Relaxed structures from a DFT study of F on O's site next to a vacancy of Zn in ZnO (P63mc)

They can include metastable forms and reference structures, such as a clean host or a free molecule. Learned potentials proposed many of the starting structures, and made any amorphous part.

A periodic cell (FO149Zn149, charge +1, net moment 2 μB), relaxed in DD-r2SCAN (23.1% exact exchange):
299
Lattice="16.1289 0 0 -8.0644 13.968 0 0 0 15.5288" pbc="T T T"
Zn 6.463 1.871 0.02
Zn 9.68 1.864 -0.001
Zn 12.901 1.871 0.014
Zn -1.622 4.653 0.014
Zn 1.609 4.651 0.028
Zn 4.848 4.658 0.018
Zn -3.226 7.447 -0.001
Zn -4.84 10.229 0.02
Zn 8.067 10.234 0.018
Zn -3.219 13.033 0.037
Zn 6.453 13.042 0.028
O -0.007 1.866 1.969
O 3.238 1.868 1.984
O 6.458 1.864 1.981
O 9.679 1.862 1.966
O 12.902 1.863 1.975
O -1.614 4.657 1.975
O 1.61 4.656 1.985
O 4.841 4.659 1.979
O 8.064 4.657 1.966
O 11.289 4.656 1.965
O -3.225 7.448 1.966
O 0 7.449 1.963
O 3.224 7.449 1.963
O 9.676 7.449 1.966
O 6.45 7.45 1.965
O -4.837 10.237 1.981
O -1.612 10.242 1.965
O 1.613 10.243 1.962
O 4.838 10.244 1.963
O 8.062 10.239 1.979
O -6.45 13.023 1.984
O -3.222 13.034 1.993
O 0.002 13.036 1.965
O 3.226 13.037 1.963
O 6.45 13.038 1.985
Zn 1.614 0.93 2.564
Zn 4.84 0.935 2.596
Zn 8.07 0.928 2.589
Zn 11.288 0.929 2.586
Zn 14.521 0.939 2.592
Zn -0.004 3.716 2.592
Zn 3.229 3.722 2.593
Zn 6.455 3.728 2.592
Zn 9.677 3.725 2.583
Zn 12.899 3.727 2.589
Zn -1.612 6.521 2.586
Zn 1.612 6.523 2.589
Zn 4.837 6.524 2.588
Zn 8.063 6.519 2.584
Zn 11.289 6.519 2.583
Zn -3.22 9.308 2.589
Zn 0.002 9.311 2.582
Zn 3.225 9.312 2.581
Zn 6.446 9.31 2.588
Zn 9.676 9.307 2.592
Zn -4.842 12.102 2.596
Zn -1.604 12.1 2.592
Zn 1.614 12.104 2.582
Zn 4.834 12.103 2.589
Zn 8.068 12.104 2.593
O 1.61 0.933 4.561
O 4.842 0.931 4.57
O 8.067 0.929 4.559
O 11.287 0.93 4.556
O 14.512 0.933 4.567
O -0.004 3.727 4.567
O 3.226 3.729 4.568
O 6.453 3.727 4.561
O 9.676 3.725 4.554
O 12.899 3.727 4.558
O -1.614 6.521 4.556
O 1.612 6.524 4.558
O 4.837 6.522 4.557
O 8.063 6.519 4.554
O 11.289 6.519 4.554
O -3.223 9.311 4.559
O 0 9.312 4.552
O 3.224 9.313 4.551
O 6.447 9.311 4.557
O 9.676 9.309 4.561
O -4.837 12.102 4.57
O -1.607 12.102 4.561
O 1.613 12.105 4.552
O 4.833 12.103 4.558
O 8.061 12.103 4.568
Zn -0.003 1.864 5.169
Zn 3.226 1.864 5.163
Zn 6.458 1.865 5.17
Zn 9.677 1.865 5.17
Zn 12.895 1.865 5.167
Zn -1.62 4.661 5.167
Zn 1.611 4.663 5.164
Zn 4.843 4.661 5.169
Zn 8.066 4.659 5.172
Zn 11.285 4.658 5.17
Zn -3.229 7.448 5.17
Zn 6.452 7.449 5.171
Zn 9.676 7.446 5.172
Zn -0.002 7.453 5.171
Zn 3.226 7.454 5.171
Zn -4.838 10.236 5.17
Zn -1.611 10.24 5.173
Zn 1.612 10.243 5.168
Zn 4.835 10.241 5.171
Zn 8.062 10.236 5.169
Zn -6.452 13.035 5.163
Zn -3.22 13.033 5.166
Zn 0.004 13.036 5.173
Zn 3.221 13.037 5.171
Zn 6.444 13.034 5.164
O 6.456 1.867 7.145
O 9.674 1.866 7.142
O 12.892 1.867 7.142
O -1.623 4.663 7.142
O 1.611 4.665 7.142
O 4.843 4.662 7.143
O 8.064 4.658 7.143
O 11.285 4.659 7.141
O 6.451 7.449 7.144
O 9.675 7.449 7.143
O -3.231 7.45 7.142
O -0.003 7.452 7.143
O 3.226 7.452 7.143
O -4.84 10.237 7.145
O -1.613 10.242 7.145
O 1.612 10.244 7.141
O 4.836 10.242 7.143
O 8.062 10.236 7.143
O -3.221 13.034 7.143
O 0.001 13.038 7.145
O 3.222 13.038 7.143
O 6.443 13.034 7.142
O -0.011 1.869 7.161
O 3.229 1.866 7.153
O -6.454 13.032 7.153
Zn 1.611 0.932 7.703
Zn 4.853 0.927 7.735
Zn 14.491 0.925 7.734
Zn -0.007 3.749 7.734
Zn 3.229 3.742 7.733
Zn -4.828 12.095 7.735
Zn 8.05 12.094 7.733
Zn 8.067 0.931 7.755
Zn 11.281 0.931 7.754
Zn 6.455 3.729 7.756
Zn 9.675 3.727 7.756
Zn 12.894 3.73 7.753
Zn -1.618 6.526 7.754
Zn 1.611 6.53 7.753
Zn 4.839 6.524 7.755
Zn 8.063 6.519 7.757
Zn 11.287 6.519 7.756
Zn -3.224 9.31 7.755
Zn 0.001 9.314 7.757
Zn 3.222 9.314 7.756
Zn 6.446 9.309 7.755
Zn 9.675 9.307 7.756
Zn -1.606 12.101 7.755
Zn 1.611 12.104 7.757
Zn 4.827 12.1 7.753
O 1.602 0.937 9.724
O 4.837 0.926 9.722
O 8.06 0.93 9.73
O 11.283 0.931 9.728
O 14.501 0.924 9.726
O -0.002 3.741 9.726
O 3.221 3.731 9.719
O 6.446 3.724 9.732
O 9.673 3.726 9.728
O 12.9 3.726 9.728
O -1.616 6.524 9.728
O 1.611 6.526 9.729
O 4.836 6.52 9.73
O 8.062 6.519 9.729
O 11.287 6.521 9.728
O -3.227 9.316 9.73
O 0 9.314 9.73
O 3.223 9.313 9.729
O 6.449 9.314 9.73
O 9.675 9.317 9.732
O -4.835 12.109 9.722
O -1.611 12.104 9.731
O 1.611 12.105 9.73
O 4.831 12.103 9.729
O 8.056 12.106 9.719
Zn -0.023 1.876 10.185
Zn 3.222 1.864 10.225
Zn -6.455 13.039 10.225
Zn 6.456 1.864 10.338
Zn 9.672 1.866 10.339
Zn 12.884 1.869 10.339
Zn -1.628 4.669 10.339
Zn 1.614 4.673 10.329
Zn 4.842 4.663 10.339
Zn 8.063 4.658 10.343
Zn 11.283 4.66 10.342
Zn 6.451 7.449 10.34
Zn 9.674 7.45 10.343
Zn -3.232 7.452 10.339
Zn -0.005 7.455 10.342
Zn 3.226 7.455 10.342
Zn -4.838 10.239 10.338
Zn -1.612 10.241 10.343
Zn 1.611 10.244 10.345
Zn 4.834 10.24 10.342
Zn 8.059 10.237 10.339
Zn -3.216 13.031 10.335
Zn 0.003 13.037 10.343
Zn 3.219 13.038 10.342
Zn 6.438 13.027 10.329
F -0.188 1.971 12.225
O 3.451 1.987 12.229
O -6.447 12.779 12.229
O 6.449 1.864 12.315
O 9.67 1.871 12.312
O 12.888 1.87 12.311
O -1.627 4.665 12.311
O 1.607 4.654 12.308
O 4.834 4.655 12.315
O 8.058 4.657 12.315
O 11.284 4.659 12.313
O -0.006 7.446 12.316
O 3.228 7.446 12.316
O 6.453 7.448 12.313
O -3.237 7.452 12.312
O 9.673 7.454 12.315
O -4.842 10.245 12.315
O -1.616 10.238 12.316
O 1.613 10.243 12.317
O 4.842 10.243 12.316
O 8.063 10.247 12.315
O -3.215 13.03 12.314
O 0.002 13.042 12.316
O 3.226 13.044 12.316
O 6.45 13.043 12.308
Zn 8.074 0.934 12.939
Zn 11.268 0.937 12.938
Zn 6.456 3.73 12.943
Zn 9.672 3.731 12.935
Zn 12.888 3.733 12.94
Zn -1.629 6.535 12.938
Zn 1.611 6.542 12.937
Zn 4.846 6.528 12.938
Zn 8.065 6.518 12.936
Zn 11.282 6.519 12.935
Zn -3.223 9.302 12.939
Zn 0.001 9.311 12.935
Zn 3.225 9.312 12.935
Zn 6.447 9.301 12.938
Zn 9.675 9.305 12.943
Zn -1.585 12.089 12.941
Zn 1.614 12.105 12.935
Zn 4.817 12.095 12.937
Zn 4.931 0.869 13.005
Zn 14.397 0.876 12.989
Zn 3.216 3.826 13.001
Zn -0.012 3.855 12.989
Zn -4.739 12.056 13.005
Zn 7.972 12.063 13.001
O 4.854 0.927 14.931
O 8.065 0.933 14.905
O 11.295 0.934 14.904
O 14.517 0.937 14.909
O -0.005 3.721 14.909
O 3.228 3.73 14.928
O 6.451 3.725 14.908
O 9.676 3.725 14.904
O 12.902 3.725 14.906
O -1.613 6.512 14.904
O 1.612 6.506 14.902
O 4.838 6.515 14.904
O 8.062 6.519 14.904
O 11.289 6.519 14.904
O -3.227 9.31 14.905
O 0 9.309 14.903
O 3.228 9.31 14.903
O 6.454 9.314 14.904
O 9.677 9.312 14.908
O -4.827 12.094 14.931
O -1.615 12.107 14.907
O 1.615 12.107 14.903
O 4.849 12.113 14.902
O 8.061 12.101 14.928
O 1.63 0.921 14.966
Zn 0.055 1.83 15.499
Zn 3.195 1.837 15.519
Zn 8.066 4.658 15.527
Zn 11.286 4.658 15.526
Zn -0.001 7.447 15.525
Zn 3.224 7.447 15.524
Zn 6.451 7.45 15.527
Zn 9.676 7.447 15.527
Zn -1.612 10.24 15.527
Zn 1.613 10.243 15.522
Zn 4.84 10.245 15.524
Zn 0.003 13.037 15.527
Zn 3.227 13.038 15.525
Zn -6.445 13.076 15.519

A periodic cell (FO149Zn149, net moment 1 μB), relaxed in DD-r2SCAN (23.1% exact exchange):
299
Lattice="16.1289 0 0 -8.0644 13.968 0 0 0 15.5288" pbc="T T T"
Zn 3.218 1.85 0.002
Zn 6.463 1.867 0.015
Zn 9.679 1.863 0
Zn 12.898 1.869 0.011
Zn 1.608 4.648 0.033
Zn -1.628 4.659 0.019
Zn 4.852 4.661 0.021
Zn 8.066 4.659 0
Zn 11.284 4.659 -0.001
Zn -3.229 7.449 -0.001
Zn -0.001 7.446 0
Zn 3.225 7.445 0
Zn -3.231 13.026 0.007
Zn 6.465 13.036 0
O -0.026 1.88 1.987
O 3.256 1.88 2
O 6.464 1.865 1.98
O 9.678 1.863 1.969
O 12.895 1.865 1.975
O -1.618 4.661 1.982
O 1.61 4.659 1.991
O 4.844 4.663 1.984
O 8.065 4.656 1.97
O 11.288 4.656 1.969
O -3.226 7.446 1.968
O 0 7.448 1.97
O 3.224 7.448 1.969
O 6.45 7.448 1.967
O 9.676 7.446 1.961
O -4.835 10.233 1.959
O -1.608 10.24 1.966
O 1.613 10.242 1.967
O 4.835 10.243 1.964
O 8.06 10.235 1.957
O -6.45 13.018 1.96
O -3.215 13.036 1.975
O 0.005 13.036 1.967
O 3.224 13.037 1.965
O 6.443 13.041 1.968
Zn 1.613 0.929 2.511
Zn 4.847 0.929 2.592
Zn 8.071 0.927 2.591
Zn 11.287 0.928 2.589
Zn 14.513 0.932 2.589
Zn -0.007 3.723 2.602
Zn 3.231 3.728 2.602
Zn 6.455 3.726 2.595
Zn 9.676 3.725 2.587
Zn 12.898 3.726 2.593
Zn -1.614 6.524 2.592
Zn 1.612 6.524 2.595
Zn 4.839 6.526 2.594
Zn 8.065 6.521 2.584
Zn 11.287 6.52 2.583
Zn -3.225 9.312 2.579
Zn 0.001 9.311 2.586
Zn 3.226 9.312 2.585
Zn 6.451 9.313 2.577
Zn 9.676 9.313 2.569
Zn -4.844 12.103 2.56
Zn -1.607 12.101 2.583
Zn 1.615 12.103 2.585
Zn 4.837 12.104 2.581
Zn 8.07 12.105 2.558
O 1.61 0.936 4.523
O 6.448 9.31 4.549
O 9.676 9.309 4.542
O -4.833 12.1 4.538
O 8.057 12.1 4.537
O 4.847 0.93 4.566
O 8.068 0.929 4.561
O 11.286 0.93 4.559
O 14.508 0.931 4.565
O -0.005 3.731 4.576
O 3.227 3.733 4.576
O 6.454 3.726 4.565
O 9.676 3.725 4.559
O 12.898 3.727 4.563
O -1.615 6.521 4.562
O 1.612 6.524 4.565
O 4.838 6.522 4.563
O 8.064 6.519 4.555
O 11.288 6.519 4.555
O -3.223 9.31 4.55
O 0.001 9.311 4.557
O 3.224 9.311 4.556
O -1.605 12.101 4.554
O 1.613 12.104 4.556
O 4.832 12.102 4.552
Zn 3.22 1.856 5.148
Zn -6.452 13.037 5.12
Zn 0.003 1.856 5.155
Zn 6.456 1.863 5.174
Zn 9.677 1.864 5.177
Zn 12.897 1.863 5.172
Zn -1.621 4.66 5.176
Zn 1.611 4.661 5.175
Zn 4.844 4.66 5.178
Zn 8.066 4.66 5.176
Zn 11.285 4.66 5.175
Zn -3.231 7.453 5.172
Zn -0.003 7.452 5.177
Zn 3.227 7.453 5.178
Zn 6.454 7.453 5.173
Zn 9.676 7.454 5.17
Zn -4.841 10.242 5.156
Zn -1.614 10.241 5.17
Zn 1.613 10.243 5.173
Zn 4.839 10.242 5.169
Zn 8.065 10.242 5.155
Zn -3.225 13.028 5.157
Zn 0.001 13.034 5.174
Zn 3.225 13.035 5.173
Zn 6.451 13.03 5.156
O -0.008 1.863 7.144
O 3.227 1.86 7.136
O 6.457 1.865 7.147
O 9.675 1.864 7.148
O 12.893 1.865 7.146
O 8.064 4.659 7.148
O 11.285 4.66 7.146
O -3.231 7.452 7.143
O -0.003 7.45 7.149
O 3.226 7.45 7.149
O 6.452 7.451 7.145
O 9.675 7.452 7.141
O -4.842 10.238 7.125
O -1.614 10.24 7.141
O 1.612 10.242 7.145
O 4.838 10.24 7.141
O 8.064 10.238 7.125
O -6.453 13.029 7.097
O -3.222 13.031 7.128
O 0.001 13.035 7.146
O 3.223 13.035 7.145
O 6.445 13.032 7.129
O -1.622 4.661 7.15
O 1.611 4.662 7.151
O 4.843 4.659 7.151
Zn 1.612 0.909 7.705
Zn 4.846 0.92 7.733
Zn 14.5 0.919 7.734
Zn -0.007 3.734 7.737
Zn 3.228 3.727 7.737
Zn -4.844 12.102 7.734
Zn 8.069 12.102 7.734
Zn 8.065 0.927 7.762
Zn 11.284 0.927 7.761
Zn 6.455 3.725 7.763
Zn 9.675 3.727 7.763
Zn 12.894 3.727 7.76
Zn -1.62 6.526 7.761
Zn 1.612 6.526 7.762
Zn 4.842 6.524 7.762
Zn 8.065 6.523 7.761
Zn 11.285 6.524 7.76
Zn -3.234 9.317 7.757
Zn -0.002 9.315 7.761
Zn 3.226 9.314 7.76
Zn 6.457 9.317 7.758
Zn 9.676 9.317 7.758
Zn -1.615 12.102 7.757
Zn 1.612 12.103 7.762
Zn 4.838 12.101 7.756
O 1.604 0.927 9.693
O 4.84 0.923 9.716
O 8.061 0.928 9.735
O 11.284 0.929 9.733
O 14.501 0.924 9.722
O -0.004 3.729 9.728
O 3.222 3.719 9.722
O 6.448 3.721 9.737
O 9.673 3.725 9.734
O 12.897 3.724 9.734
O -1.618 6.522 9.733
O 1.611 6.519 9.736
O 4.838 6.517 9.735
O 8.064 6.519 9.732
O 11.285 6.521 9.731
O -3.231 9.317 9.726
O 0 9.311 9.732
O 3.225 9.31 9.732
O 6.454 9.315 9.727
O 9.676 9.321 9.726
O -4.833 12.11 9.692
O -1.61 12.103 9.728
O 1.612 12.104 9.734
O 4.833 12.103 9.727
O 8.058 12.109 9.691
Zn 3.207 1.837 10.231
Zn -0.004 1.85 10.19
Zn 6.449 1.856 10.343
Zn 9.672 1.863 10.346
Zn 12.892 1.863 10.345
Zn -1.625 4.662 10.341
Zn 1.614 4.659 10.329
Zn 4.838 4.656 10.341
Zn 8.062 4.66 10.349
Zn 11.283 4.662 10.349
Zn -3.235 7.46 10.345
Zn -0.006 7.452 10.347
Zn 3.228 7.452 10.347
Zn 6.455 7.457 10.346
Zn 9.674 7.463 10.348
Zn -1.618 10.24 10.345
Zn 1.612 10.242 10.348
Zn 4.842 10.24 10.344
Zn -3.235 13.02 10.339
Zn -0.002 13.032 10.35
Zn 3.226 13.033 10.349
Zn 6.459 13.018 10.334
Zn -4.845 10.264 10.353
Zn 8.068 10.263 10.354
Zn -6.453 13.029 10.383
F -0.212 1.997 12.22
O 3.456 1.992 12.223
O 6.447 1.859 12.319
O 9.67 1.867 12.318
O 12.889 1.866 12.317
O -1.632 4.67 12.314
O 1.605 4.652 12.309
O 4.832 4.65 12.319
O 8.056 4.657 12.321
O 11.283 4.659 12.32
O -3.233 7.45 12.315
O -0.003 7.441 12.32
O 3.226 7.441 12.32
O 6.448 7.445 12.316
O 9.672 7.456 12.318
O -4.823 10.23 12.316
O -1.604 10.229 12.316
O 1.614 10.238 12.32
O 4.832 10.234 12.315
O 8.046 10.237 12.318
O -6.442 12.925 12.263
O -3.208 13.017 12.309
O 0.002 13.034 12.322
O 3.229 13.036 12.322
O 6.447 13.032 12.304
Zn 8.07 0.926 12.938
Zn 11.272 0.929 12.938
Zn 6.454 3.723 12.944
Zn 9.671 3.73 12.938
Zn 12.889 3.728 12.941
Zn -1.631 6.537 12.941
Zn 1.611 6.537 12.941
Zn 4.847 6.525 12.94
Zn 8.066 6.525 12.935
Zn 11.28 6.527 12.935
Zn -3.228 9.314 12.938
Zn 0.003 9.307 12.939
Zn 3.226 9.308 12.938
Zn 6.454 9.313 12.937
Zn 9.675 9.336 12.922
Zn -4.872 12.129 12.935
Zn -1.605 12.083 12.939
Zn 1.616 12.101 12.937
Zn 4.84 12.089 12.934
Zn 8.11 12.141 12.933
Zn 4.915 0.848 12.99
Zn 14.412 0.857 12.979
Zn 3.213 3.819 13.003
Zn -0.016 3.858 12.992
O 4.859 0.931 14.923
O 8.068 0.932 14.907
O 11.291 0.933 14.907
O 14.508 0.943 14.904
O -0.012 3.735 14.913
O 3.232 3.741 14.931
O 6.452 3.725 14.911
O 9.675 3.724 14.908
O 12.899 3.727 14.909
O -1.613 6.514 14.909
O 1.612 6.505 14.908
O 4.838 6.515 14.908
O 8.062 6.516 14.906
O 11.289 6.517 14.906
O -3.218 9.305 14.909
O 0.004 9.306 14.908
O 3.225 9.307 14.908
O 6.446 9.308 14.908
O 9.677 9.309 14.899
O -4.823 12.095 14.911
O -1.607 12.104 14.908
O 1.616 12.104 14.907
O 4.842 12.11 14.904
O 8.056 12.102 14.908
O 1.626 0.959 15.084
Zn 0.028 1.846 15.514
Zn 6.452 7.451 15.526
Zn 9.675 7.454 15.518
Zn -4.84 10.243 15.514
Zn -1.612 10.24 15.525
Zn 1.614 10.242 15.526
Zn 4.84 10.245 15.522
Zn 8.067 10.248 15.511
Zn 0.002 13.035 15.525
Zn 3.229 13.037 15.524
Zn -6.445 13.077 15.458

A periodic cell (FO149Zn149, charge -1), relaxed in DD-r2SCAN (23.1% exact exchange):
299
Lattice="16.1289 0 0 -8.0644 13.968 0 0 0 15.5288" pbc="T T T"
Zn 9.678 1.864 0.001
Zn 12.895 1.87 0.015
Zn 1.62 4.645 0.006
Zn -1.624 4.659 0.015
Zn 11.285 4.658 0.001
Zn -3.227 7.447 0.001
Zn 0.001 7.446 0
Zn 3.224 7.447 -0.001
Zn 6.454 7.448 0
Zn 1.613 10.243 0.002
Zn 4.84 10.245 -0.001
Zn 3.229 13.037 0
Zn 6.464 13.036 0.006
O -0.047 1.889 1.996
O 3.265 1.886 1.972
O 6.47 1.865 1.959
O 9.682 1.864 1.972
O 12.891 1.865 1.98
O -1.621 4.665 1.98
O 1.606 4.663 1.975
O 4.848 4.669 1.964
O 8.069 4.658 1.964
O 11.29 4.656 1.972
O -3.225 7.444 1.972
O 6.453 7.448 1.971
O 9.678 7.444 1.964
O -0.001 7.45 1.972
O 3.224 7.453 1.971
O -4.832 10.225 1.959
O -1.607 10.237 1.968
O 1.614 10.242 1.973
O 4.835 10.243 1.971
O 8.058 10.229 1.964
O -6.452 12.991 1.972
O -3.213 13.029 1.959
O 0.008 13.034 1.968
O 3.224 13.037 1.972
O 6.441 13.039 1.975
Zn 1.617 0.929 2.439
Zn 4.846 0.931 2.557
Zn 8.067 0.929 2.581
Zn 11.285 0.928 2.595
Zn 14.509 0.931 2.599
Zn -0.004 3.73 2.599
Zn 3.232 3.727 2.568
Zn 6.452 3.723 2.573
Zn 9.675 3.726 2.587
Zn 12.901 3.726 2.595
Zn -1.613 6.524 2.595
Zn 1.613 6.521 2.588
Zn 4.839 6.521 2.584
Zn 8.065 6.518 2.584
Zn 11.288 6.52 2.587
Zn -3.223 9.31 2.581
Zn 0.001 9.312 2.59
Zn 3.226 9.312 2.59
Zn 6.449 9.31 2.584
Zn 9.678 9.312 2.573
Zn -4.835 12.099 2.557
Zn -1.61 12.103 2.577
Zn 1.614 12.104 2.59
Zn 4.836 12.104 2.588
Zn 8.066 12.099 2.568
O 1.608 0.934 4.478
O 4.851 0.927 4.535
O 3.227 3.738 4.545
O 6.456 3.727 4.546
O 9.678 9.307 4.546
O -4.829 12.096 4.535
O -1.604 12.1 4.548
O 8.054 12.097 4.545
O 8.069 0.929 4.553
O 11.287 0.931 4.566
O 14.505 0.93 4.572
O -0.005 3.734 4.572
O 9.676 3.725 4.56
O 12.898 3.727 4.567
O -1.614 6.521 4.566
O 1.612 6.526 4.559
O 4.839 6.523 4.556
O 8.065 6.518 4.556
O 11.289 6.518 4.56
O -3.222 9.308 4.553
O 0.001 9.311 4.561
O 3.224 9.312 4.561
O 6.448 9.309 4.556
O 1.614 12.104 4.561
O 4.831 12.102 4.559
Zn 0.017 1.852 5.14
Zn 3.217 1.854 5.104
Zn -6.448 13.048 5.104
Zn -3.224 13.036 5.148
Zn 6.45 1.863 5.16
Zn 9.673 1.863 5.179
Zn 12.899 1.864 5.181
Zn -1.617 4.658 5.181
Zn 1.618 4.659 5.165
Zn 4.842 4.654 5.163
Zn 8.061 4.656 5.175
Zn 11.285 4.659 5.18
Zn 3.228 7.449 5.176
Zn 6.452 7.449 5.175
Zn -3.229 7.453 5.179
Zn 0 7.451 5.18
Zn 9.675 7.452 5.175
Zn -4.84 10.244 5.16
Zn -1.615 10.244 5.173
Zn 1.612 10.243 5.179
Zn 4.84 10.241 5.176
Zn 8.067 10.241 5.163
Zn -0.002 13.037 5.173
Zn 3.224 13.036 5.18
Zn 6.452 13.03 5.165
O 0 1.862 7.129
O 3.229 1.862 7.082
O 6.454 1.866 7.128
O 9.673 1.863 7.149
O 1.613 4.662 7.136
O 4.843 4.657 7.13
O 8.061 4.657 7.145
O 3.227 7.45 7.146
O 6.451 7.45 7.145
O -3.229 7.452 7.149
O 9.675 7.451 7.145
O -4.841 10.239 7.128
O -1.613 10.243 7.144
O 1.613 10.243 7.149
O 4.839 10.241 7.146
O 8.066 10.238 7.13
O -6.45 13.034 7.082
O -3.221 13.034 7.114
O 0 13.037 7.144
O 6.446 13.033 7.136
O 12.896 1.866 7.153
O -1.62 4.66 7.153
O 11.285 4.659 7.151
O 0 7.451 7.151
O 3.224 13.036 7.151
Zn 1.634 0.919 7.709
Zn 4.831 0.931 7.733
Zn 14.514 0.925 7.737
Zn 0.004 3.729 7.737
Zn 3.23 3.71 7.734
Zn -4.843 12.112 7.733
Zn 8.079 12.109 7.734
Zn 8.053 0.932 7.764
Zn 11.283 0.93 7.767
Zn 6.446 3.72 7.765
Zn 9.67 3.726 7.767
Zn 12.897 3.728 7.767
Zn -1.616 6.525 7.767
Zn 1.616 6.518 7.763
Zn 4.84 6.511 7.764
Zn 8.063 6.519 7.766
Zn 11.285 6.524 7.767
Zn -3.233 9.321 7.764
Zn -0.003 9.315 7.767
Zn 3.227 9.311 7.764
Zn 6.458 9.314 7.764
Zn 9.678 9.319 7.765
Zn -1.621 12.11 7.76
Zn 1.608 12.107 7.767
Zn 4.84 12.103 7.763
O 1.619 0.927 9.674
O 4.84 0.921 9.687
O 8.058 0.932 9.731
O 11.286 0.932 9.738
O 14.512 0.93 9.724
O -0.001 3.729 9.724
O 3.22 3.725 9.689
O 6.446 3.72 9.731
O 9.673 3.727 9.737
O 12.899 3.727 9.739
O -1.616 6.522 9.738
O 1.612 6.521 9.733
O 4.839 6.514 9.731
O 8.065 6.518 9.735
O 11.286 6.521 9.737
O -3.23 9.317 9.731
O -0.001 9.312 9.736
O 3.226 9.312 9.734
O 6.456 9.314 9.731
O 9.679 9.319 9.731
O -4.83 12.11 9.687
O -1.61 12.104 9.727
O 1.612 12.106 9.736
O 4.835 12.105 9.733
O 8.061 12.11 9.689
Zn 0.026 1.847 10.194
Zn 12.9 1.862 10.346
Zn 1.633 4.649 10.333
Zn -1.615 4.658 10.346
Zn 3.231 7.446 10.348
Zn 4.844 10.24 10.348
Zn -3.238 13.043 10.344
Zn 6.467 13.022 10.333
Zn 3.216 1.846 10.384
Zn 6.422 1.851 10.36
Zn 9.664 1.862 10.351
Zn 4.82 4.638 10.358
Zn 8.051 4.653 10.355
Zn 11.282 4.66 10.355
Zn -3.233 7.461 10.351
Zn 0 7.45 10.353
Zn 6.45 7.45 10.351
Zn 9.672 7.462 10.355
Zn -1.619 10.248 10.352
Zn 1.612 10.243 10.351
Zn -4.844 10.274 10.36
Zn 8.071 10.268 10.358
Zn -0.007 13.039 10.352
Zn 3.225 13.036 10.353
Zn -6.442 13.053 10.384
F -0.239 2 12.215
O 6.479 1.853 12.321
O 9.678 1.865 12.321
O 12.887 1.866 12.319
O 3.375 1.958 12.252
O -1.624 4.667 12.319
O 1.614 4.669 12.305
O 4.847 4.69 12.319
O 8.059 4.656 12.324
O 11.286 4.658 12.325
O -3.228 7.447 12.321
O 0.002 7.446 12.325
O 3.227 7.458 12.319
O 6.45 7.45 12.319
O 9.674 7.454 12.324
O -4.817 10.224 12.321
O -1.601 10.236 12.321
O 1.615 10.242 12.322
O 4.832 10.238 12.319
O 8.039 10.219 12.319
O -6.46 12.859 12.252
O -3.203 13.023 12.309
O 0.012 13.029 12.321
O 3.23 13.036 12.325
O 6.441 13.029 12.305
Zn 4.793 0.928 12.925
Zn 8.062 0.925 12.939
Zn 11.272 0.93 12.941
Zn 3.229 3.693 12.937
Zn 6.429 3.71 12.922
Zn 9.667 3.727 12.937
Zn 12.896 3.728 12.942
Zn -1.621 6.534 12.941
Zn 1.626 6.527 12.939
Zn 4.841 6.524 12.942
Zn 8.061 6.52 12.934
Zn 11.283 6.526 12.937
Zn -3.222 9.316 12.939
Zn 0.004 9.311 12.941
Zn 3.225 9.312 12.943
Zn 6.447 9.306 12.942
Zn 9.679 9.339 12.922
Zn -4.859 12.146 12.925
Zn -1.613 12.105 12.936
Zn 1.616 12.102 12.941
Zn 4.838 12.09 12.939
Zn 8.094 12.119 12.937
Zn 14.41 0.855 12.978
Zn 0.013 3.855 12.978
O 4.863 0.926 14.907
O 8.079 0.927 14.912
O 11.292 0.932 14.911
O 14.499 0.939 14.905
O -0.015 3.736 14.905
O 3.23 3.75 14.914
O 6.456 3.727 14.902
O 9.68 3.724 14.91
O 12.9 3.726 14.912
O -1.613 6.516 14.911
O 1.61 6.515 14.91
O 4.839 6.528 14.915
O 8.065 6.518 14.908
O 11.292 6.516 14.91
O -3.215 9.301 14.912
O 0.005 9.307 14.913
O 3.225 9.312 14.914
O 6.443 9.307 14.915
O 9.677 9.306 14.902
O -4.822 12.087 14.907
O -1.602 12.099 14.91
O 1.619 12.103 14.913
O 4.84 12.11 14.91
O 8.045 12.089 14.914
O 1.602 0.937 15.214
Zn 0.007 1.858 15.519
Zn 3.22 1.854 15.466
Zn 6.455 1.862 15.511
Zn 4.843 4.657 15.517
Zn 8.062 4.655 15.519
Zn 9.676 7.452 15.519
Zn -4.836 10.24 15.511
Zn -1.612 10.242 15.524
Zn 8.066 10.238 15.517
Zn -6.447 13.045 15.466
Zn -3.23 13.039 15.51
Zn 0.001 13.036 15.524
